Relaxed structures from a DFT study of N2 adsorbed on Ru(0001), with a quarter layer of O in hcp hollows (2×2)

They can include metastable forms and reference structures, such as a clean host or a free molecule. Learned potentials proposed many of the starting structures, and made any amorphous part.

A slab (N2O4Ru64), relaxed in r2SCAN+rVV10 with the first 32 atoms held:
70
Lattice="10.788 0 0 -5.394 9.3427 0 0 0 24" pbc="T T F"
Ru 0 1.557 5
Ru 2.697 1.557 5
Ru 5.394 1.557 5
Ru 8.091 1.557 5
Ru -1.349 3.893 5
Ru 1.349 3.893 5
Ru 4.045 3.893 5
Ru 6.743 3.893 5
Ru -2.697 6.229 5
Ru 0 6.229 5
Ru 2.697 6.229 5
Ru 5.394 6.229 5
Ru -4.045 8.564 5
Ru -1.349 8.564 5
Ru 1.349 8.564 5
Ru 4.045 8.564 5
Ru 1.349 0.779 7.126
Ru 4.045 0.779 7.126
Ru 6.743 0.779 7.126
Ru 9.44 0.779 7.126
Ru 0 3.114 7.126
Ru 2.697 3.114 7.126
Ru 5.394 3.114 7.126
Ru 8.091 3.114 7.126
Ru -1.349 5.45 7.126
Ru 1.349 5.45 7.126
Ru 4.045 5.45 7.126
Ru 6.743 5.45 7.126
Ru -2.697 7.786 7.126
Ru 0 7.786 7.126
Ru 2.697 7.786 7.126
Ru 5.394 7.786 7.126
Ru 0.007 1.55 9.214
Ru 5.401 1.553 9.215
Ru -2.692 6.226 9.214
Ru 2.707 6.227 9.214
Ru 2.701 1.528 9.275
Ru 8.098 1.528 9.274
Ru -1.321 3.903 9.27
Ru 1.324 3.907 9.268
Ru 4.072 3.903 9.275
Ru 6.719 3.908 9.271
Ru 0.005 6.199 9.27
Ru 5.399 6.198 9.266
Ru -4.017 8.575 9.267
Ru -1.373 8.578 9.271
Ru 1.377 8.573 9.274
Ru 4.02 8.579 9.262
Ru 2.697 3.114 11.266
Ru 8.091 3.115 11.265
Ru 0 7.785 11.265
Ru 1.44 0.741 11.358
Ru 3.971 0.735 11.362
Ru 6.826 0.73 11.361
Ru 9.359 0.745 11.355
Ru 0 3.204 11.36
Ru 5.395 3.2 11.361
Ru -1.263 5.401 11.36
Ru 1.271 5.405 11.36
Ru 4.123 5.389 11.357
Ru 6.673 5.394 11.355
Ru 5.394 7.785 11.352
Ru -2.683 7.874 11.355
Ru 2.685 7.872 11.355
O 0.007 1.558 12.488
O 5.402 1.553 12.494
O -2.688 6.223 12.487
O 2.7 6.222 12.487
N 5.395 7.78 13.34
N 5.392 7.777 14.448

A slab (N2O4Ru64), relaxed in r2SCAN+rVV10 with the first 32 atoms held:
70
Lattice="10.788 0 0 -5.394 9.3427 0 0 0 24" pbc="T T F"
Ru 0 1.557 5
Ru 2.697 1.557 5
Ru 5.394 1.557 5
Ru 8.091 1.557 5
Ru -1.349 3.893 5
Ru 1.349 3.893 5
Ru 4.045 3.893 5
Ru 6.743 3.893 5
Ru -2.697 6.229 5
Ru 0 6.229 5
Ru 2.697 6.229 5
Ru 5.394 6.229 5
Ru -4.045 8.564 5
Ru -1.349 8.564 5
Ru 1.349 8.564 5
Ru 4.045 8.564 5
Ru 1.349 0.779 7.126
Ru 4.045 0.779 7.126
Ru 6.743 0.779 7.126
Ru 9.44 0.779 7.126
Ru 0 3.114 7.126
Ru 2.697 3.114 7.126
Ru 5.394 3.114 7.126
Ru 8.091 3.114 7.126
Ru -1.349 5.45 7.126
Ru 1.349 5.45 7.126
Ru 4.045 5.45 7.126
Ru 6.743 5.45 7.126
Ru -2.697 7.786 7.126
Ru 0 7.786 7.126
Ru 2.697 7.786 7.126
Ru 5.394 7.786 7.126
Ru 0.01 1.555 9.214
Ru 5.399 1.555 9.213
Ru -2.69 6.225 9.215
Ru 2.704 6.221 9.214
Ru 2.702 1.527 9.267
Ru 8.096 1.528 9.271
Ru -1.32 3.902 9.274
Ru 1.323 3.908 9.262
Ru 4.074 3.904 9.266
Ru 6.718 3.906 9.271
Ru 0.006 6.199 9.274
Ru 5.399 6.2 9.275
Ru -4.018 8.575 9.275
Ru -1.372 8.579 9.271
Ru 1.377 8.575 9.27
Ru 4.021 8.578 9.268
Ru 8.091 3.114 11.265
Ru 0 7.786 11.265
Ru 5.394 7.785 11.266
Ru 1.427 0.718 11.358
Ru 3.976 0.723 11.355
Ru 6.829 0.729 11.36
Ru 9.362 0.734 11.36
Ru 2.698 3.114 11.352
Ru -0.011 3.201 11.355
Ru 5.408 3.202 11.355
Ru -1.264 5.402 11.361
Ru 1.268 5.417 11.355
Ru 4.137 5.413 11.358
Ru 6.669 5.407 11.361
Ru -2.696 7.871 11.362
Ru 2.697 7.875 11.36
O 0.003 1.551 12.488
O 5.404 1.552 12.487
O -2.689 6.224 12.494
O 2.705 6.229 12.488
N 2.703 3.111 13.34
N 2.705 3.11 14.448

A slab (N2O4Ru64), relaxed in rev-vdW-DF2 with the first 32 atoms held:
70
Lattice="10.8452 0 0 -5.4226 9.3922 0 0 0 24.1272" pbc="T T F"
Ru 0 1.565 5.027
Ru 2.711 1.565 5.027
Ru 5.423 1.565 5.027
Ru 8.134 1.565 5.027
Ru -1.356 3.914 5.027
Ru 1.356 3.914 5.027
Ru 4.066 3.914 5.027
Ru 6.779 3.914 5.027
Ru -2.711 6.262 5.027
Ru 0 6.262 5.027
Ru 2.711 6.262 5.027
Ru 5.423 6.262 5.027
Ru -4.066 8.609 5.027
Ru -1.356 8.609 5.027
Ru 1.356 8.609 5.027
Ru 4.066 8.609 5.027
Ru 1.356 0.783 7.164
Ru 4.066 0.783 7.164
Ru 6.779 0.783 7.164
Ru 9.49 0.783 7.164
Ru 0 3.131 7.164
Ru 2.711 3.131 7.164
Ru 5.423 3.131 7.164
Ru 8.134 3.131 7.164
Ru -1.356 5.479 7.164
Ru 1.356 5.479 7.164
Ru 4.066 5.479 7.164
Ru 6.779 5.479 7.164
Ru -2.711 7.827 7.164
Ru 0 7.827 7.164
Ru 2.711 7.827 7.164
Ru 5.423 7.827 7.164
Ru 2.715 1.538 9.314
Ru 8.138 1.539 9.316
Ru 0.009 1.564 9.264
Ru 5.427 1.563 9.264
Ru -1.329 3.922 9.321
Ru 1.332 3.927 9.31
Ru 4.093 3.924 9.313
Ru 6.754 3.926 9.317
Ru 0.006 6.235 9.321
Ru 5.426 6.235 9.321
Ru -2.705 6.258 9.266
Ru 2.717 6.254 9.264
Ru -4.043 8.62 9.322
Ru -1.377 8.624 9.318
Ru 1.381 8.62 9.316
Ru 4.045 8.623 9.314
Ru 8.134 3.131 11.327
Ru 0 7.827 11.327
Ru 5.423 7.827 11.327
Ru 1.431 0.723 11.417
Ru 4 0.728 11.414
Ru 6.863 0.734 11.419
Ru 9.413 0.74 11.419
Ru 2.711 3.131 11.416
Ru -0.014 3.215 11.414
Ru 5.436 3.217 11.413
Ru -1.274 5.432 11.42
Ru 1.276 5.448 11.413
Ru 4.157 5.443 11.416
Ru 6.706 5.438 11.42
Ru -2.712 7.91 11.42
Ru 2.71 7.915 11.418
O 0.003 1.559 12.553
O 5.432 1.56 12.552
O -2.704 6.258 12.56
O 2.718 6.263 12.553
N 2.713 3.131 13.405
N 2.712 3.132 14.522

A slab (N2O4Ru64), relaxed in vdW-DF2 with the first 32 atoms held:
70
Lattice="11.1785 0 0 -5.5893 9.6809 0 0 0 24.8688" pbc="T T F"
Ru 0 1.613 5.181
Ru 2.795 1.613 5.181
Ru 5.589 1.613 5.181
Ru 8.384 1.613 5.181
Ru -1.398 4.034 5.181
Ru 1.398 4.034 5.181
Ru 4.191 4.034 5.181
Ru 6.987 4.034 5.181
Ru -2.795 6.455 5.181
Ru 0 6.455 5.181
Ru 2.795 6.455 5.181
Ru 5.589 6.455 5.181
Ru -4.191 8.874 5.181
Ru -1.398 8.874 5.181
Ru 1.398 8.874 5.181
Ru 4.191 8.874 5.181
Ru 1.398 0.807 7.384
Ru 4.191 0.807 7.384
Ru 6.987 0.807 7.384
Ru 9.782 0.807 7.384
Ru 0 3.227 7.384
Ru 2.795 3.227 7.384
Ru 5.589 3.227 7.384
Ru 8.384 3.227 7.384
Ru -1.398 5.647 7.384
Ru 1.398 5.647 7.384
Ru 4.191 5.647 7.384
Ru 6.987 5.647 7.384
Ru -2.795 8.068 7.384
Ru 0 8.068 7.384
Ru 2.795 8.068 7.384
Ru 5.589 8.068 7.384
Ru 0.009 1.612 9.541
Ru 5.592 1.612 9.541
Ru 2.8 6.447 9.541
Ru -2.789 6.451 9.542
Ru 2.798 1.584 9.608
Ru 8.389 1.581 9.607
Ru -1.366 4.045 9.61
Ru 1.372 4.049 9.603
Ru 4.22 4.046 9.608
Ru 6.958 4.049 9.606
Ru 0.006 6.421 9.61
Ru 5.592 6.422 9.61
Ru -4.162 8.888 9.611
Ru -1.424 8.892 9.606
Ru 1.428 8.887 9.606
Ru 4.164 8.89 9.603
Ru 8.383 3.227 11.666
Ru 0 8.068 11.666
Ru 5.588 8.068 11.667
Ru 1.487 0.736 11.771
Ru 4.112 0.741 11.768
Ru 7.086 0.75 11.775
Ru 9.691 0.755 11.774
Ru 2.794 3.228 11.77
Ru -0.016 3.329 11.768
Ru 5.606 3.33 11.767
Ru -1.303 5.593 11.775
Ru 1.302 5.611 11.768
Ru 4.298 5.605 11.771
Ru 6.902 5.599 11.775
Ru -2.795 8.165 11.775
Ru 2.794 8.172 11.774
O 0.004 1.607 12.894
O 5.599 1.608 12.893
O -2.787 6.45 12.904
O 2.802 6.454 12.894
N 2.797 3.226 13.85
N 2.798 3.225 14.964

A slab (N2O4Ru64), relaxed in RPBE with the first 32 atoms held:
70
Lattice="10.939 0 0 -5.4695 9.4735 0 0 0 24.336" pbc="T T F"
Ru 0 1.579 5.07
Ru 2.735 1.579 5.07
Ru 5.47 1.579 5.07
Ru 8.204 1.579 5.07
Ru -1.368 3.947 5.07
Ru 1.368 3.947 5.07
Ru 4.102 3.947 5.07
Ru 6.837 3.947 5.07
Ru -2.735 6.316 5.07
Ru 0 6.316 5.07
Ru 2.735 6.316 5.07
Ru 5.469 6.316 5.07
Ru -4.102 8.684 5.07
Ru -1.368 8.684 5.07
Ru 1.368 8.684 5.07
Ru 4.102 8.684 5.07
Ru 1.368 0.79 7.226
Ru 4.102 0.79 7.226
Ru 6.837 0.79 7.226
Ru 9.572 0.79 7.226
Ru 0 3.158 7.226
Ru 2.735 3.158 7.226
Ru 5.469 3.158 7.226
Ru 8.204 3.158 7.226
Ru -1.368 5.526 7.226
Ru 1.368 5.526 7.226
Ru 4.102 5.526 7.226
Ru 6.837 5.526 7.226
Ru -2.735 7.895 7.226
Ru 0 7.895 7.226
Ru 2.735 7.895 7.226
Ru 5.47 7.895 7.226
Ru 0.01 1.578 9.34
Ru 5.473 1.577 9.34
Ru -2.728 6.313 9.341
Ru 2.741 6.308 9.34
Ru 8.209 1.55 9.398
Ru 2.739 1.551 9.401
Ru -1.338 3.957 9.404
Ru 1.344 3.961 9.397
Ru 4.128 3.958 9.4
Ru 6.81 3.961 9.4
Ru 0.006 6.286 9.404
Ru 5.473 6.286 9.404
Ru -4.075 8.696 9.405
Ru -1.392 8.7 9.401
Ru 1.395 8.696 9.398
Ru 4.078 8.699 9.396
Ru 8.204 3.158 11.418
Ru -0.001 7.895 11.418
Ru 5.47 7.895 11.419
Ru 1.443 0.728 11.515
Ru 4.034 0.733 11.513
Ru 6.923 0.74 11.515
Ru 9.492 0.745 11.514
Ru -0.015 3.244 11.513
Ru 2.734 3.158 11.529
Ru 5.484 3.246 11.512
Ru -1.285 5.479 11.518
Ru 1.286 5.496 11.512
Ru 4.193 5.491 11.514
Ru 6.763 5.484 11.518
Ru -2.735 7.979 11.518
Ru 2.734 7.986 11.513
O -0.004 1.569 12.66
O 5.485 1.57 12.659
O -2.728 6.312 12.669
O 2.741 6.325 12.66
N 2.736 3.158 13.542
N 2.737 3.158 14.664
